Relaxed crystal structures

AlZr2Se6 (R-3m), relaxed in r2SCAN+rVV10:
{"group": "R-3m", "cell": {"a": 3.773, "c": 54.73}, "sites": [["Al", "3a", 0, 0, 0], ["Zr", "6c", 0, 0, 0.2246], ["Se", "6c", 0, 0, 0.1375], ["Se", "6c", 0, 0, 0.3091], ["Se", "6c", 0, 0, 0.4133]]}

AlZr2Se6 (P1), relaxed in r2SCAN+rVV10:
{"group": "P1", "cell": {"a": 7.522, "b": 3.789, "c": 19.095, "alpha": 88.25, "beta": 91.04, "gamma": 119.98}, "sites": [["Zr", "1a", 0, 0, 0.0833], ["Zr", "1a", 0.4999, -0.0004, 0.0834], ["Zr", "1a", 0.0045, -0.043, 0.4072], ["Zr", "1a", 0.5044, -0.0437, 0.4082], ["Al", "1a", 0.3679, 0.241, 0.7198], ["Al", "1a", 0.8319, 0.2505, 0.7138], ["Se", "1a", 0.1645, 0.6756, 0.0007], ["Se", "1a", 0.6649, 0.6786, 0.0012], ["Se", "1a", 0.3339, 0.3222, 0.166], ["Se", "1a", 0.8342, 0.3219, 0.1659], ["Se", "1a", 0.1705, 0.635, 0.3253], ["Se", "1a", 0.669, 0.6332, 0.3257], ["Se", "1a", 0.3382, 0.278, 0.4908], ["Se", "1a", 0.8404, 0.2812, 0.4903], ["Se", "1a", 0.1803, 0.5624, 0.6695], ["Se", "1a", 0.6786, 0.6072, 0.6507], ["Se", "1a", 0.4536, 0.1969, 0.8375], ["Se", "1a", 0.8039, 0.3625, 0.8318]]}

Al2Se3 (R3m), relaxed in r2SCAN+rVV10:
{"group": "R3m", "cell": {"a": 3.751, "c": 28.287}, "sites": [["Se", "3a", 0, 0, 0], ["Al", "3a", "1/3", "2/3", 0.0383], ["Se", "3a", "1/3", "2/3", 0.1206], ["Al", "3a", "2/3", "1/3", 0.1749], ["Se", "3a", 0, 0, 0.2186]]}

AlZr2Se6 (P3m1), relaxed in r2SCAN+rVV10:
{"group": "P3m1", "cell": {"a": 3.775, "c": 108.578}, "sites": [["Se", "1b", "1/3", "2/3", 0], ["Zr", "1a", 0, 0, 0.0144], ["Se", "1c", "2/3", "1/3", 0.029], ["Se", "1b", "1/3", "2/3", 0.057], ["Zr", "1a", 0, 0, 0.0715], ["Se", "1c", "2/3", "1/3", 0.086], ["Se", "1b", "1/3", "2/3", 0.1135], ["Se", "1a", 0, 0, 0.1277], ["Se", "1c", "2/3", "1/3", 0.1419], ["Se", "1b", "1/3", "2/3", 0.1695], ["Zr", "1a", 0, 0, 0.184], ["Se", "1c", "2/3", "1/3", 0.1986], ["Se", "1b", "1/3", "2/3", 0.2266], ["Zr", "1a", 0, 0, 0.241], ["Se", "1c", "2/3", "1/3", 0.2556], ["Se", "1b", "1/3", "2/3", 0.2847], ["Al", "1a", 0, 0, 0.2947], ["Se", "1a", 0, 0, 0.316], ["Al", "1c", "2/3", "1/3", 0.3304], ["Se", "1b", "1/3", "2/3", 0.3416], ["Se", "1a", 0, 0, 0.3704], ["Zr", "1c", "2/3", "1/3", 0.3848], ["Se", "1b", "1/3", "2/3", 0.3994], ["Se", "1a", 0, 0, 0.4274], ["Zr", "1c", "2/3", "1/3", 0.4418], ["Se", "1b", "1/3", "2/3", 0.4564], ["Se", "1a", 0, 0, 0.4844], ["Zr", "1c", "2/3", "1/3", 0.4988], ["Se", "1b", "1/3", "2/3", 0.5134], ["Se", "1a", 0, 0, 0.5414], ["Zr", "1c", "2/3", "1/3", 0.5558], ["Se", "1b", "1/3", "2/3", 0.5704], ["Se", "1a", 0, 0, 0.5995], ["Al", "1c", "2/3", "1/3", 0.6096], ["Se", "1c", "2/3", "1/3", 0.6309], ["Al", "1b", "1/3", "2/3", 0.6452], ["Se", "1a", 0, 0, 0.6564], ["Se", "1c", "2/3", "1/3", 0.6852], ["Zr", "1b", "1/3", "2/3", 0.6996], ["Se", "1a", 0, 0, 0.7142], ["Se", "1c", "2/3", "1/3", 0.7422], ["Zr", "1b", "1/3", "2/3", 0.7566], ["Se", "1a", 0, 0, 0.7712], ["Se", "1c", "2/3", "1/3", 0.7992], ["Zr", "1b", "1/3", "2/3", 0.8136], ["Se", "1a", 0, 0, 0.8282], ["Se", "1c", "2/3", "1/3", 0.8562], ["Zr", "1b", "1/3", "2/3", 0.8706], ["Se", "1a", 0, 0, 0.8852], ["Se", "1c", "2/3", "1/3", 0.9143], ["Al", "1b", "1/3", "2/3", 0.9244], ["Se", "1b", "1/3", "2/3", 0.9457], ["Al", "1a", 0, 0, 0.9601], ["Se", "1c", "2/3", "1/3", 0.9712]]}

AlZr2Se6 (C2/m), relaxed in r2SCAN+rVV10:
{"group": "C2/m", "cell": {"a": 39.969, "b": 3.775, "c": 6.257, "beta": 97.7}, "sites": [["Al", "4i", 0.944, 0, 0.225], ["Zr", "4i", 0.3724, 0, 0.1123], ["Zr", "4i", 0.7907, 0, 0.0373], ["Se", "4i", 0.0026, 0, 0.1884], ["Se", "4i", 0.4282, 0, 0.4302], ["Se", "4i", 0.9045, 0, 0.9004], ["Se", "4i", 0.8457, 0, 0.3414], ["Se", "4i", 0.3194, 0, 0.81], ["Se", "4i", 0.2634, 0, 0.2663]]}

AlZr2Se6 (R-3m), relaxed in r2SCAN+rVV10:
{"group": "R-3m", "cell": {"a": 3.779, "c": 107.146}, "sites": [["Al", "6c", 0, 0, 0.1417], ["Zr", "6c", 0, 0, 0.0289], ["Zr", "6c", 0, 0, 0.0866], ["Se", "6c", 0, 0, 0.203], ["Se", "6c", 0, 0, 0.2614], ["Se", "6c", 0, 0, 0.3191], ["Se", "6c", 0, 0, 0.3769], ["Se", "6c", 0, 0, 0.4346], ["Se", "6c", 0, 0, 0.4888]]}

AlZr2Se6 (C2/m), relaxed in r2SCAN+rVV10:
{"group": "C2/m", "cell": {"a": 19.618, "b": 3.78, "c": 27.562, "beta": 117.45}, "sites": [["Al", "4i", 0.1262, 0, 0.0754], ["Al", "4i", 0.1455, 0, 0.8314], ["Zr", "4i", 0.5712, 0, 0.9077], ["Zr", "4i", 0.7188, 0, 0.737], ["Zr", "4i", 0.3049, 0, 0.6604], ["Zr", "4i", 0.8657, 0, 0.5555], ["Se", "4i", 0.6122, 0, 0.0205], ["Se", "4i", 0.9634, 0, 0.8883], ["Se", "4i", 0.1762, 0, 0.9323], ["Se", "4i", 0.7468, 0, 0.8474], ["Se", "4i", 0.549, 0, 0.8068], ["Se", "4i", 0.1187, 0, 0.7284], ["Se", "4i", 0.3287, 0, 0.7634], ["Se", "4i", 0.6917, 0, 0.6352], ["Se", "4i", 0.9041, 0, 0.671], ["Se", "4i", 0.2615, 0, 0.5527], ["Se", "4i", 0.4792, 0, 0.5992], ["Se", "4i", 0.4099, 0, 0.503]]}

Zr3Se7 (C2/m), relaxed in r2SCAN+rVV10:
{"group": "C2/m", "cell": {"a": 19.761, "b": 3.778, "c": 16.963, "beta": 124.54}, "sites": [["Zr", "4i", 0.3767, 0, 0.0945], ["Zr", "4i", 0.8408, 0, 0.2815], ["Zr", "4i", 0.2779, 0, 0.4244], ["Se", "4i", 0.7742, 0, 0.0927], ["Se", "4i", -0.0014, 0, 0.1686], ["Se", "4i", 0.9076, 0, 0.0004], ["Se", "4i", 0.4414, 0, 0.2974], ["Se", "4i", 0.2258, 0, 0.2416], ["Se", "4i", 0.6671, 0, 0.3884], ["Se", "4i", 0.8904, 0, 0.4643]]}

Al2Se3 (P21/m), relaxed in r2SCAN+rVV10:
{"group": "P2_1/m", "cell": {"a": 14.055, "b": 3.804, "c": 9.793, "beta": 89.05}, "sites": [["Se", "2e", 0.5529, 0.25, 0.6568], ["Se", "2e", 0.795, 0.75, 0.6631], ["Se", "2e", 0.0308, 0.25, 0.6661], ["Se", "2e", 0.2766, 0.75, 0.6847], ["Se", "2e", 0.6156, 0.75, -0.004], ["Se", "2e", 0.8679, 0.25, 0.002], ["Al", "2e", 0.624, 0.75, 0.7463], ["Al", "2e", 0.8721, 0.25, 0.761], ["Al", "2e", 0.1196, 0.75, 0.752], ["Al", "2e", 0.7028, 0.25, 0.0796]]}

AlZr2Se6 (Pm), relaxed in r2SCAN+rVV10:
{"group": "Pm", "cell": {"a": 13.022, "b": 3.766, "c": 37.471, "beta": 89.65}, "sites": [["Zr", "1a", 0.3357, 0, 0.0074], ["Zr", "1b", 0.7129, 0.5, 0.9468], ["Zr", "1b", 0.132, 0.5, 0.937], ["Zr", "1a", 0.9173, 0, 0.0171], ["Se", "1b", 0.3462, 0.5, 0.9564], ["Se", "1a", 0.7034, 0, -0.0019], ["Se", "1b", 0.2782, 0.5, 0.0573], ["Se", "1a", 0.77, 0, 0.8971], ["Se", "1b", 0.455, 0.5, 0.0432], ["Se", "1a", 0.5935, 0, 0.9115], ["Se", "1a", 0.1296, 0, -0.0095], ["Se", "1b", 0.9197, 0.5, 0.964], ["Se", "1a", 1.0376, 0, 0.8951], ["Se", "1b", 0.0118, 0.5, 0.0594], ["Se", "1a", 0.2176, 0, 0.8932], ["Se", "1b", 0.8315, 0.5, 0.0611], ["Se", "1a", 0.9072, 0, 0.1442], ["Se", "1a", 0.4047, 0, 0.1425], ["Se", "1b", 0.1542, 0.5, 0.1446], ["Se", "1b", 0.6572, 0.5, 0.1426], ["Zr", "1a", 0.0723, 0, 0.1868], ["Zr", "1a", 0.5718, 0, 0.1842], ["Zr", "1b", 0.3223, 0.5, 0.1852], ["Zr", "1b", 0.8221, 0.5, 0.1858], ["Se", "1a", 0.2399, 0, 0.2281], ["Se", "1a", 0.736, 0, 0.2276], ["Se", "1b", 0.4888, 0.5, 0.227], ["Se", "1b", 0.9867, 0.5, 0.2289], ["Se", "1a", 0.903, 0, 0.3124], ["Se", "1a", 0.4034, 0, 0.3123], ["Se", "1b", 0.1532, 0.5, 0.3123], ["Se", "1b", 0.6532, 0.5, 0.3123], ["Al", "1a", 0.0694, 0, 0.3416], ["Al", "1a", 0.5695, 0, 0.3416], ["Al", "1b", 0.3196, 0.5, 0.3415], ["Al", "1b", 0.8193, 0.5, 0.3417], ["Se", "1a", 0.0681, 0, 0.4033], ["Se", "1a", 0.5682, 0, 0.4033], ["Se", "1b", 0.3182, 0.5, 0.4032], ["Se", "1b", 0.8181, 0.5, 0.4034], ["Al", "1a", 0.234, 0, 0.445], ["Al", "1a", 0.7339, 0, 0.4451], ["Al", "1b", 0.484, 0.5, 0.445], ["Al", "1b", 0.9839, 0.5, 0.4451], ["Se", "1a", 0.9001, 0, 0.4774], ["Se", "1a", 0.4001, 0, 0.4774], ["Se", "1b", 0.1502, 0.5, 0.4774], ["Se", "1b", 0.65, 0.5, 0.4774], ["Se", "1a", 0.0654, 0, 0.5609], ["Se", "1a", 0.5654, 0, 0.561], ["Se", "1b", 0.3156, 0.5, 0.5609], ["Se", "1b", 0.8152, 0.5, 0.561], ["Zr", "1a", 0.2315, 0, 0.6028], ["Zr", "1a", 0.7314, 0, 0.603], ["Zr", "1b", 0.4814, 0.5, 0.603], ["Zr", "1b", 0.9814, 0.5, 0.6029], ["Se", "1a", 0.8975, 0, 0.6453], ["Se", "1a", 0.3973, 0, 0.6453], ["Se", "1b", 0.1476, 0.5, 0.6452], ["Se", "1b", 0.6473, 0.5, 0.6454], ["Se", "1a", 0.064, 0, 0.7256], ["Se", "1a", 0.5617, 0, 0.7274], ["Se", "1b", 0.3146, 0.5, 0.7268], ["Se", "1b", 0.8107, 0.5, 0.7263], ["Zr", "1a", 0.2287, 0, 0.7682], ["Zr", "1a", 0.7283, 0, 0.7688], ["Zr", "1b", 0.4789, 0.5, 0.7699], ["Zr", "1b", 0.9784, 0.5, 0.7672], ["Se", "1a", 0.8963, 0, 0.8098], ["Se", "1a", 0.3935, 0, 0.8117], ["Se", "1b", 0.1434, 0.5, 0.8101], ["Se", "1b", 0.6458, 0.5, 0.8118]]}

Al2Se3 (P2/m), relaxed in r2SCAN+rVV10:
{"group": "P2/m", "cell": {"a": 13.158, "b": 3.834, "c": 12.75, "beta": 117.53}, "sites": [["Al", "2m", 0.3198, 0, 0.9971], ["Al", "2n", 0.8318, 0.5, 0.6326], ["Al", "2n", 0.2985, 0.5, 0.19], ["Al", "2m", 0.0543, 0, 0.755], ["Se", "2n", 0.4378, 0.5, 0.1099], ["Se", "2m", 0.8912, 0, 0.5534], ["Se", "2m", 0.185, 0, 0.0789], ["Se", "2n", -0.0065, 0.5, 0.831], ["Se", "2m", 0.2446, 0, 0.7921], ["Se", "2n", 0.6467, 0.5, 0.6098]]}

AlZr2Se6 (P21/m), relaxed in r2SCAN+rVV10:
{"group": "P2_1/m", "cell": {"a": 24.373, "b": 3.789, "c": 22.2, "beta": 109.56}, "sites": [["Zr", "2e", 0.0633, 0.25, 0.2096], ["Zr", "2e", 0.0871, 0.75, 0.0353], ["Zr", "2e", 0.2206, 0.75, 0.2771], ["Zr", "2e", 0.3631, 0.25, 0.3159], ["Zr", "2e", 0.5061, 0.75, 0.3616], ["Zr", "2e", 0.6485, 0.25, 0.4031], ["Zr", "2e", 0.7896, 0.75, 0.4427], ["Zr", "2e", 0.9297, 0.25, 0.4805], ["Se", "2e", 0.1262, 0.75, 0.1708], ["Se", "2e", 0.044, 0.75, 0.29], ["Se", "2e", 0.9764, 0.75, 0.1857], ["Se", "2e", 0.0206, 0.25, 0.0695], ["Se", "2e", 0.1103, 0.25, 0.9575], ["Se", "2e", 0.1755, 0.25, 0.0633], ["Se", "2e", 0.17, 0.25, 0.3225], ["Se", "2e", 0.2646, 0.25, 0.2172], ["Se", "2e", 0.3211, 0.75, 0.3747], ["Se", "2e", 0.4077, 0.75, 0.2599], ["Se", "2e", 0.463, 0.25, 0.4181], ["Se", "2e", 0.5491, 0.25, 0.303], ["Se", "2e", 0.6061, 0.75, 0.4613], ["Se", "2e", 0.6896, 0.75, 0.3434], ["Se", "2e", 0.7484, 0.25, 0.5024], ["Se", "2e", 0.8296, 0.25, 0.3824], ["Se", "2e", 0.8898, 0.75, 0.5417], ["Se", "2e", 0.97, 0.75, 0.4202], ["Se", "2e", 0.2048, 0.25, 0.7798], ["Se", "2e", 0.3519, 0.75, 0.8167], ["Se", "2e", 0.4975, 0.25, 0.8524], ["Se", "2e", 0.6483, 0.75, 0.8948], ["Se", "2e", 0.261, 0.75, 0.9446], ["Se", "2e", 0.4159, 0.25, 0.9807], ["Al", "2e", 0.2535, 0.75, 0.8317], ["Al", "2e", 0.4061, 0.25, 0.8713], ["Al", "2e", 0.5571, 0.75, 0.9042], ["Al", "2e", 0.3211, 0.25, 0.994]]}

AlZr2Se6 (P-1), relaxed in r2SCAN+rVV10:
{"group": "P-1", "cell": {"a": 6.532, "b": 3.786, "c": 73.264, "alpha": 89.82, "beta": 90.68, "gamma": 90.16}, "sites": [["Se", "2i", 0.1008, 0.8488, 0.012], ["Se", "2i", 0.4006, 0.1547, 0.0118], ["Se", "2i", 0.7712, 0.0309, 0.0541], ["Se", "2i", 0.2703, 0.5293, 0.0544], ["Zr", "2i", 0.107, 0.0295, 0.076], ["Zr", "2i", 0.6078, 0.5296, 0.0757], ["Se", "2i", 0.4442, 0.027, 0.0972], ["Se", "2i", 0.9431, 0.5266, 0.0973], ["Se", "2i", 0.7829, 0.0238, 0.1388], ["Se", "2i", 0.2829, 0.5238, 0.1388], ["Zr", "2i", 0.1194, 0.0222, 0.1602], ["Zr", "2i", 0.6194, 0.5222, 0.1602], ["Se", "2i", 0.4559, 0.0205, 0.1818], ["Se", "2i", 0.9559, 0.5205, 0.1818], ["Se", "2i", 0.7958, 0.0171, 0.2249], ["Se", "2i", 0.2958, 0.5171, 0.2249], ["Al", "2i", 0.1315, 0.0157, 0.2398], ["Al", "2i", 0.6315, 0.5157, 0.2398], ["Se", "2i", 0.1345, 0.0153, 0.2714], ["Se", "2i", 0.6345, 0.5153, 0.2714], ["Al", "2i", 0.4699, 0.0149, 0.2927], ["Al", "2i", 0.9699, 0.5149, 0.2927], ["Se", "2i", 0.8057, 0.0136, 0.3091], ["Se", "2i", 0.3057, 0.5136, 0.3091], ["Se", "2i", 0.1453, 0.0107, 0.3518], ["Se", "2i", 0.6453, 0.5107, 0.3518], ["Zr", "2i", 0.4818, 0.009, 0.3732], ["Zr", "2i", 0.9818, 0.509, 0.3732], ["Se", "2i", 0.8183, 0.0074, 0.3948], ["Se", "2i", 0.3183, 0.5074, 0.3948], ["Se", "2i", 0.1574, 0.0047, 0.4363], ["Se", "2i", 0.6574, 0.5047, 0.4363], ["Zr", "2i", 0.4939, 0.0031, 0.4578], ["Zr", "2i", 0.9939, 0.5031, 0.4578], ["Se", "2i", 0.8304, 0.0014, 0.4793], ["Se", "2i", 0.3304, 0.5014, 0.4793]]}

AlZr2Se6 (P21/m), relaxed in r2SCAN+rVV10:
{"group": "P2_1/m", "cell": {"a": 13.38, "b": 3.764, "c": 17.878, "beta": 96.97}, "sites": [["Al", "2e", 0.0153, 0.25, 0.1689], ["Al", "2e", 0.7839, 0.25, 0.8245], ["Zr", "2e", 0.2632, 0.25, 0.8326], ["Zr", "2e", 0.3773, 0.25, 0.5061], ["Zr", "2e", 0.4504, 0.25, 0.1061], ["Zr", "2e", 0.8731, 0.25, 0.4952], ["Se", "2e", 0.0322, 0.25, 0.4151], ["Se", "2e", 0.1738, 0.25, 0.2516], ["Se", "2e", 0.225, 0.25, 0.5939], ["Se", "2e", 0.4252, 0.25, 0.943], ["Se", "2e", 0.5198, 0.25, 0.4096], ["Se", "2e", 0.5971, 0.25, 0.7894], ["Se", "2e", 0.6191, 0.25, 0.2196], ["Se", "2e", 0.7008, 0.25, 0.9416], ["Se", "2e", 0.7213, 0.25, 0.5814], ["Se", "2e", 0.7964, 0.25, 0.0684], ["Se", "2e", 0.8731, 0.25, 0.2364], ["Se", "2e", 0.9561, 0.25, 0.9082]]}
